Relaxed structures from a DFT study of interstitial Co at the 30° Shockley partial in Si (Fd-3m)

They can include metastable forms and reference structures, such as a clean host or a free molecule. Learned potentials proposed many of the starting structures, and made any amorphous part.

The defect in the dipole's cell (CoSi576, charge +1, net moment 2 μB), relaxed in r2SCAN:
577
Lattice="20.5541 -18.8822 0.9265 19.5229 18.8822 -0.7957 0 0 15.3992" pbc="T T T"
Si 11.995 9.03 -0.319
Si 27.568 9.824 -0.265
Si 16.501 5.888 -0.152
Si 25.383 6.671 -0.176
Si 25.363 9.019 -0.185
Si 14.235 9.809 -0.203
Si 14.26 12.176 -0.181
Si 16.55 3.532 -0.086
Si 23.226 3.53 -0.073
Si 23.174 5.883 -0.126
Si 18.726 6.667 -0.124
Si 18.708 9.023 -0.139
Si 20.932 9.805 -0.135
Si 20.941 12.162 -0.106
Si 23.16 12.948 -0.132
Si 16.503 12.952 -0.117
Si 23.194 15.304 -0.066
Si 21.018 2.741 -0.048
Si 16.563 15.311 -0.04
Si 18.805 16.106 -0.017
Si 12.379 -0.411 0.14
Si 18.912 -0.398 0.081
Si 14.55 0.389 0.067
Si 21.116 0.387 0.062
Si 12.422 -2.779 0.266
Si 25.729 -2.728 0.294
Si 28.101 -6.66 0.41
Si 10.289 -6.035 0.435
Si 10.284 -3.727 0.436
Si 30.334 -3.457 0.449
Si 30.33 -5.84 0.515
Si 8.049 -6.727 0.555
Si 5.878 -2.774 0.671
Si 32.602 -2.713 0.829
Si 5.952 -0.393 0.849
Si 3.787 0.408 0.941
Si 39.554 -0.408 1.067
Si 37.364 0.398 1.12
Si 4.064 2.763 1.163
Si 6.332 3.529 1.243
Si 32.822 -0.372 1.283
Si 6.377 5.893 1.319
Si 33.117 3.61 1.434
Si 33.135 5.949 1.48
Si 8.625 6.647 1.517
Si 28.702 6.718 1.608
Si 28.689 9.055 1.631
Si 10.877 9.837 1.579
Si 9.185 -0.625 1.716
Si 10.95 2.693 1.68
Si 30.909 2.877 1.652
Si 13.137 5.88 1.679
Si 26.507 5.896 1.736
Si 15.359 9.029 1.736
Si 24.255 9.798 1.75
Si 13.173 3.516 1.761
Si 26.55 3.542 1.787
Si 19.843 5.881 1.81
Si 15.368 6.667 1.757
Si 22.06 6.663 1.799
Si 22.039 9.016 1.787
Si 17.591 9.809 1.783
Si 24.255 12.147 1.775
Si 17.608 12.168 1.811
Si 19.838 12.952 1.828
Si 28.834 -0.375 1.945
Si 24.476 0.395 1.941
Si 17.679 2.744 1.862
Si 24.35 2.748 1.852
Si 19.896 3.526 1.867
Si 19.889 15.309 1.901
Si 22.114 16.106 1.883
Si 15.595 -0.4 2.041
Si 22.271 -0.399 1.977
Si 11.246 0.367 2.037
Si 17.8 0.392 2.003
Si 17.966 -16.115 2.096
Si 20.191 -15.32 2.078
Si 20.172 -3.536 2.114
Si 15.724 -2.753 2.128
Si 22.388 -2.751 2.123
Si 20.24 -12.963 2.15
Si 15.823 -12.157 2.204
Si 22.469 -12.18 2.167
Si 15.822 -9.808 2.229
Si 22.485 -9.821 2.197
Si 18.038 -9.026 2.192
Si 24.717 -9.043 2.245
Si 18.015 -6.674 2.179
Si 24.707 -6.681 2.223
Si 13.57 -5.906 2.243
Si 20.233 -5.89 2.17
Si 13.527 -3.553 2.192
Si 26.908 -3.53 2.229
Si 11.388 -9.065 2.348
Si 26.937 -5.892 2.302
Si 9.17 -2.885 2.328
Si 29.128 -2.7 2.299
Si 30.894 0.617 2.264
Si 29.202 -9.852 2.402
Si 11.375 -6.727 2.371
Si 31.458 -6.663 2.47
Si 6.943 -5.958 2.5
Si 6.961 -3.619 2.546
Si 33.705 -5.904 2.662
Si 33.747 -3.54 2.737
Si 7.256 0.364 2.697
Si 36.015 -2.772 2.816
Si 2.717 -0.407 2.859
Si 0.527 0.398 2.912
Si 36.292 -0.418 3.038
Si 34.128 0.384 3.131
Si 7.477 2.706 3.151
Si 34.201 2.765 3.308
Si 32.029 6.717 3.424
Si 9.747 3.433 3.536
Si 29.794 3.719 3.543
Si 9.753 5.825 3.476
Si 29.789 6.027 3.544
Si 11.996 9.027 3.531
Si 11.989 6.647 3.577
Si 14.233 9.813 3.649
Si 27.583 9.809 3.584
Si 14.317 2.736 3.727
Si 27.656 2.771 3.714
Si 16.495 5.883 3.699
Si 23.183 5.883 3.722
Si 18.721 6.665 3.727
Si 25.395 6.672 3.67
Si 18.708 9.022 3.71
Si 25.37 9.023 3.664
Si 20.932 9.806 3.715
Si 14.257 12.182 3.674
Si 20.946 12.163 3.742
Si 23.168 12.95 3.716
Si 16.499 12.954 3.74
Si 27.698 0.403 3.841
Si 21.026 2.743 3.801
Si 16.543 3.526 3.766
Si 23.233 3.53 3.774
Si 16.549 15.314 3.817
Si 23.216 15.307 3.779
Si 18.789 16.106 3.839
Si 18.954 -0.395 3.919
Si 25.526 -0.396 3.912
Si 14.438 0.386 3.948
Si 21.158 0.39 3.898
Si 21.276 -16.116 3.996
Si 16.885 -15.314 4.045
Si 23.518 -15.323 4.021
Si 19.053 -2.749 4.028
Si 12.226 -0.429 4.046
Si 16.918 -12.958 4.111
Si 23.575 -12.964 4.095
Si 19.137 -12.173 4.085
Si 19.144 -9.816 4.114
Si 21.368 -9.035 4.118
Si 21.349 -6.678 4.104
Si 16.903 -5.892 4.105
Si 23.574 -5.899 4.132
Si 16.846 -3.54 4.053
Si 23.522 -3.543 4.066
Si 12.415 -2.775 4.123
Si 25.74 -2.743 4.107
Si 25.817 -12.19 4.16
Si 12.509 -9.834 4.244
Si 25.843 -9.822 4.182
Si 14.714 -9.029 4.164
Si 14.693 -6.68 4.156
Si 28.083 -9.043 4.298
Si 28.096 -6.664 4.252
Si 10.245 -5.915 4.292
Si 30.332 -5.84 4.349
Si 10.225 -3.555 4.3
Si 30.35 -3.453 4.287
Si 8.046 -6.726 4.407
Si 5.919 -2.793 4.513
Si 6.132 -0.431 4.636
Si 32.633 -2.732 4.658
Si 3.925 0.39 4.744
Si 30.939 0.614 4.718
Si 32.989 -0.403 5.028
Si 39.493 -0.408 4.957
Si 37.301 0.396 5.022
Si 4.084 2.754 5.002
Si 6.346 3.518 5.076
Si 6.385 5.887 5.159
Si 33.135 3.614 5.254
Si 33.141 5.951 5.325
Si 30.935 2.866 5.373
Si 8.63 6.645 5.363
Si 10.876 9.84 5.427
Si 10.922 2.679 5.544
Si 13.128 5.869 5.533
Si 28.698 6.722 5.507
Si 28.689 9.058 5.505
Si 13.158 3.501 5.616
Si 26.542 3.546 5.638
Si 26.501 5.899 5.594
Si 15.362 6.66 5.608
Si 22.062 6.663 5.646
Si 15.358 9.023 5.583
Si 22.039 9.015 5.635
Si 17.591 9.804 5.632
Si 24.254 9.796 5.599
Si 24.25 12.144 5.629
Si 28.991 -0.356 5.692
Si 17.684 2.745 5.708
Si 24.344 2.749 5.709
Si 19.9 3.528 5.714
Si 19.846 5.882 5.657
Si 17.612 12.163 5.659
Si 19.842 12.951 5.675
Si 19.895 15.308 5.743
Si 22.124 16.106 5.723
Si 15.631 -0.4 5.846
Si 17.827 0.393 5.824
Si 24.438 0.396 5.828
Si 20.183 -15.319 5.935
Si 22.244 -0.4 5.855
Si 17.955 -16.116 5.955
Si 20.235 -12.962 6.003
Si 15.828 -12.154 6.05
Si 22.465 -12.175 6.02
Si 22.485 -9.816 6.047
Si 18.038 -9.026 6.044
Si 18.013 -6.673 6.034
Si 20.23 -5.891 6.022
Si 13.533 -3.556 6.041
Si 20.171 -3.537 5.966
Si 15.73 -2.754 5.97
Si 22.386 -2.752 5.968
Si 11.089 0.347 5.986
Si 15.823 -9.806 6.08
Si 24.719 -9.036 6.094
Si 24.714 -6.674 6.071
Si 13.576 -5.909 6.085
Si 26.948 -5.881 6.146
Si 26.925 -3.515 6.055
Si 29.157 -2.687 6.133
Si 29.203 -9.853 6.249
Si 11.389 -9.068 6.174
Si 11.379 -6.731 6.172
Si 31.453 -6.66 6.31
Si 9.144 -2.875 6.305
Si 6.937 -5.96 6.354
Si 6.943 -3.623 6.424
Si 33.696 -5.898 6.518
Si 33.734 -3.531 6.6
Si 35.996 -2.764 6.677
Si 2.779 -0.406 6.656
Si 0.587 0.398 6.721
Si 7.091 0.392 6.65
Si 36.155 -0.401 6.934
Si 9.141 -0.622 6.96
Si 33.948 0.421 7.041
Si 7.448 2.722 7.02
Si 34.16 2.783 7.166
Si 9.747 5.827 7.328
Si 32.031 6.716 7.272
Si 9.732 3.439 7.391
Si 29.853 3.545 7.378
Si 29.832 5.906 7.386
Si 11.984 6.649 7.428
Si 11.995 9.03 7.379
Si 27.568 9.824 7.435
Si 16.501 5.888 7.548
Si 25.383 6.671 7.523
Si 25.363 9.02 7.514
Si 14.235 9.808 7.496
Si 14.26 12.175 7.518
Si 27.85 0.42 7.63
Si 14.331 2.736 7.574
Si 27.662 2.767 7.557
Si 16.55 3.532 7.614
Si 23.226 3.53 7.627
Si 23.174 5.883 7.574
Si 18.726 6.667 7.576
Si 18.709 9.023 7.561
Si 20.932 9.805 7.565
Si 20.941 12.162 7.594
Si 23.16 12.948 7.568
Si 16.502 12.952 7.584
Si 23.194 15.304 7.634
Si 25.634 -0.382 7.726
Si 21.018 2.741 7.653
Si 16.561 15.311 7.657
Si 18.803 16.106 7.683
Si 21.29 -16.116 7.839
Si 12.379 -0.412 7.839
Si 18.913 -0.398 7.782
Si 14.551 0.389 7.767
Si 21.117 0.388 7.76
Si 16.863 -15.318 7.899
Si 23.53 -15.325 7.861
Si 23.581 -12.965 7.938
Si 19.132 -12.175 7.936
Si 16.839 -3.538 7.905
Si 23.52 -3.539 7.913
Si 19.047 -2.75 7.879
Si 25.739 -2.732 7.916
Si 16.909 -12.96 7.963
Si 25.824 -12.195 8.004
Si 19.144 -9.818 7.964
Si 25.844 -9.825 8.027
Si 14.708 -9.033 8.015
Si 21.368 -9.034 7.968
Si 14.681 -6.684 8.008
Si 21.352 -6.677 7.953
Si 16.892 -5.891 7.956
Si 23.58 -5.895 7.978
Si 12.422 -2.779 7.965
Si 12.494 -9.819 8.094
Si 28.082 -9.041 8.146
Si 28.1 -6.658 8.098
Si 10.289 -6.036 8.135
Si 10.284 -3.727 8.136
Si 30.336 -3.454 8.138
Si 30.331 -5.838 8.194
Si 8.049 -6.727 8.255
Si 5.878 -2.775 8.37
Si 32.602 -2.715 8.525
Si 5.952 -0.393 8.548
Si 3.788 0.408 8.64
Si 39.553 -0.409 8.766
Si 37.363 0.398 8.818
Si 4.064 2.762 8.862
Si 6.333 3.527 8.942
Si 32.821 -0.375 8.979
Si 6.376 5.892 9.017
Si 33.115 3.607 9.132
Si 33.133 5.947 9.179
Si 8.627 6.64 9.216
Si 28.702 6.718 9.308
Si 28.689 9.056 9.331
Si 10.878 9.84 9.278
Si 9.185 -0.625 9.416
Si 10.95 2.693 9.379
Si 30.906 2.872 9.35
Si 13.137 5.879 9.379
Si 26.506 5.899 9.436
Si 15.36 9.029 9.435
Si 24.255 9.798 9.449
Si 13.173 3.516 9.461
Si 26.548 3.546 9.485
Si 19.843 5.881 9.51
Si 15.368 6.667 9.457
Si 22.06 6.664 9.499
Si 22.039 9.016 9.486
Si 17.592 9.809 9.482
Si 24.255 12.147 9.474
Si 17.609 12.168 9.511
Si 19.838 12.952 9.528
Si 24.475 0.392 9.637
Si 17.679 2.744 9.562
Si 24.351 2.747 9.552
Si 19.896 3.527 9.567
Si 19.889 15.309 9.6
Si 22.114 16.106 9.583
Si 15.595 -0.4 9.741
Si 22.271 -0.399 9.677
Si 28.819 -0.369 9.65
Si 11.246 0.367 9.736
Si 17.8 0.392 9.703
Si 17.966 -16.115 9.795
Si 20.192 -15.32 9.778
Si 20.24 -12.962 9.85
Si 20.175 -3.536 9.814
Si 15.724 -2.754 9.828
Si 22.393 -2.75 9.818
Si 15.822 -12.158 9.904
Si 22.471 -12.179 9.866
Si 15.821 -9.809 9.929
Si 22.484 -9.819 9.895
Si 18.037 -9.027 9.892
Si 24.719 -9.04 9.94
Si 18.012 -6.674 9.879
Si 24.696 -6.676 9.929
Si 13.57 -5.906 9.942
Si 20.229 -5.89 9.868
Si 13.526 -3.553 9.892
Si 26.878 -3.515 9.887
Si 11.388 -9.065 10.048
Si 26.934 -5.896 9.994
Si 9.17 -2.885 10.027
Si 29.14 -2.698 9.995
Si 30.891 0.61 9.961
Si 29.208 -9.859 10.089
Si 11.375 -6.727 10.07
Si 31.45 -6.658 10.15
Si 6.943 -5.957 10.199
Si 6.961 -3.619 10.245
Si 33.701 -5.907 10.362
Si 33.749 -3.543 10.428
Si 7.256 0.364 10.396
Si 36.018 -2.772 10.516
Si 2.717 -0.407 10.559
Si 0.527 0.398 10.611
Si 36.292 -0.417 10.737
Si 34.128 0.386 10.825
Si 7.478 2.705 10.85
Si 34.201 2.766 11.007
Si 32.029 6.717 11.124
Si 9.748 3.431 11.235
Si 29.796 3.719 11.242
Si 9.755 5.822 11.176
Si 29.789 6.027 11.244
Si 11.996 9.029 11.23
Si 11.989 6.648 11.276
Si 14.234 9.812 11.349
Si 27.583 9.81 11.284
Si 14.317 2.736 11.427
Si 27.654 2.782 11.413
Si 16.495 5.883 11.399
Si 23.183 5.883 11.421
Si 18.721 6.665 11.426
Si 25.394 6.674 11.37
Si 18.708 9.022 11.409
Si 25.369 9.024 11.364
Si 20.932 9.806 11.414
Si 14.255 12.181 11.374
Si 20.946 12.164 11.441
Si 23.169 12.95 11.415
Si 16.498 12.954 11.44
Si 27.695 0.417 11.542
Si 21.026 2.743 11.5
Si 16.543 3.526 11.466
Si 23.234 3.529 11.474
Si 16.55 15.313 11.517
Si 23.216 15.308 11.479
Si 18.79 16.106 11.539
Si 18.954 -0.395 11.619
Si 25.53 -0.388 11.612
Si 14.438 0.386 11.648
Si 21.157 0.391 11.598
Si 21.276 -16.116 11.695
Si 16.886 -15.314 11.744
Si 23.518 -15.324 11.721
Si 19.053 -2.749 11.727
Si 12.225 -0.429 11.746
Si 16.917 -12.958 11.81
Si 23.574 -12.965 11.795
Si 19.137 -12.173 11.784
Si 19.143 -9.817 11.813
Si 21.367 -9.036 11.818
Si 21.338 -6.681 11.803
Si 16.901 -5.892 11.805
Si 23.562 -5.902 11.833
Si 23.516 -3.551 11.765
Si 16.846 -3.54 11.752
Si 12.415 -2.775 11.822
Si 25.732 -2.739 11.808
Si 25.817 -12.195 11.86
Si 12.509 -9.834 11.944
Si 25.832 -9.827 11.881
Si 14.714 -9.029 11.864
Si 14.692 -6.68 11.855
Co 28.07 -4.296 11.898
Si 28.085 -9.089 11.997
Si 28.094 -6.713 11.955
Si 10.245 -5.915 11.992
Si 30.343 -5.84 12.047
Si 10.225 -3.555 11.999
Si 30.38 -3.43 11.982
Si 8.046 -6.726 12.106
Si 5.919 -2.793 12.212
Si 6.132 -0.431 12.335
Si 32.67 -2.719 12.364
Si 3.925 0.39 12.444
Si 30.938 0.613 12.414
Si 32.994 -0.39 12.73
Si 39.493 -0.408 12.656
Si 37.301 0.397 12.721
Si 4.083 2.754 12.702
Si 6.346 3.517 12.776
Si 6.385 5.885 12.86
Si 33.135 3.613 12.954
Si 33.141 5.95 13.024
Si 30.934 2.865 13.073
Si 8.632 6.638 13.063
Si 10.878 9.842 13.126
Si 10.922 2.679 13.244
Si 13.128 5.869 13.232
Si 28.698 6.722 13.207
Si 28.689 9.059 13.205
Si 13.158 3.501 13.315
Si 26.542 3.549 13.34
Si 26.501 5.901 13.294
Si 15.362 6.66 13.307
Si 22.062 6.663 13.345
Si 15.358 9.023 13.284
Si 22.039 9.016 13.335
Si 17.591 9.804 13.331
Si 24.254 9.796 13.299
Si 24.251 12.145 13.329
Si 28.986 -0.348 13.384
Si 17.684 2.745 13.408
Si 24.345 2.747 13.408
Si 19.899 3.528 13.414
Si 19.846 5.882 13.357
Si 17.613 12.163 13.358
Si 19.843 12.951 13.374
Si 19.896 15.308 13.443
Si 22.124 16.106 13.423
Si 15.631 -0.4 13.545
Si 17.826 0.393 13.524
Si 24.439 0.392 13.532
Si 20.184 -15.319 13.635
Si 22.243 -0.4 13.555
Si 17.956 -16.115 13.655
Si 20.236 -12.961 13.703
Si 15.827 -12.155 13.749
Si 22.467 -12.174 13.72
Si 22.485 -9.814 13.747
Si 18.038 -9.026 13.744
Si 18.01 -6.674 13.734
Si 20.226 -5.891 13.724
Si 13.533 -3.556 13.74
Si 20.171 -3.538 13.664
Si 15.729 -2.754 13.669
Si 22.387 -2.752 13.67
Si 11.089 0.348 13.686
Si 15.822 -9.807 13.779
Si 24.721 -9.034 13.797
Si 24.707 -6.669 13.764
Si 13.575 -5.909 13.785
Si 26.887 -3.487 13.813
Si 29.147 -2.68 13.844
Si 11.389 -9.068 13.873
Si 11.379 -6.731 13.872
Si 26.948 -5.884 13.856
Si 29.209 -9.861 13.959
Si 31.445 -6.655 14.028
Si 9.143 -2.875 14.005
Si 6.937 -5.96 14.054
Si 6.943 -3.623 14.124
Si 33.694 -5.899 14.218
Si 33.742 -3.532 14.313
Si 36.003 -2.762 14.377
Si 2.779 -0.406 14.355
Si 0.586 0.398 14.421
Si 7.091 0.393 14.35
Si 36.157 -0.399 14.634
Si 9.141 -0.622 14.66
Si 33.951 0.425 14.748
Si 7.448 2.723 14.721
Si 34.161 2.786 14.867
Si 9.747 5.828 15.032
Si 32.032 6.717 14.972
Si 9.732 3.439 15.092
Si 29.853 3.545 15.079
Si 29.833 5.907 15.086
Si 11.984 6.649 15.126
Si 27.855 0.419 15.334
Si 14.331 2.736 15.273
Si 27.663 2.766 15.255
Si 25.637 -0.382 15.43
Si 21.29 -16.116 15.539
Si 16.864 -15.317 15.599
Si 23.53 -15.325 15.561
Si 23.581 -12.965 15.639
Si 19.132 -12.174 15.636
Si 16.839 -3.538 15.604
Si 23.514 -3.539 15.616
Si 19.046 -2.75 15.579
Si 16.909 -12.959 15.663
Si 25.823 -12.195 15.704
Si 19.144 -9.817 15.664
Si 25.844 -9.825 15.731
Si 14.708 -9.033 15.715
Si 21.369 -9.034 15.669
Si 14.681 -6.684 15.708
Si 21.353 -6.677 15.651
Si 16.892 -5.891 15.657
Si 23.582 -5.895 15.681
Si 12.494 -9.819 15.794
Si 28.082 -9.043 15.848
